Relaxed structures from a DFT study of the gas-phase silylation SiH2I2 + Si2H6 → SiH3SiHI2 + SiH4

They can include metastable forms and fragments. Learned potentials proposed many of the starting structures.

A free molecule (4 H, 2 I and 2 Si atoms, singlet), relaxed in ωB97X-D3(BJ):
8
pbc="F F F"
Si -1.02 -0.624 0.367
H -1.023 -2.035 -0.097
H -2.088 0.142 -0.321
H -1.221 -0.573 1.838
Si 0.998 0.375 -0.181
H 2.201 -0.249 0.415
I 0.914 2.674 0.566
I 1.239 0.291 -2.586
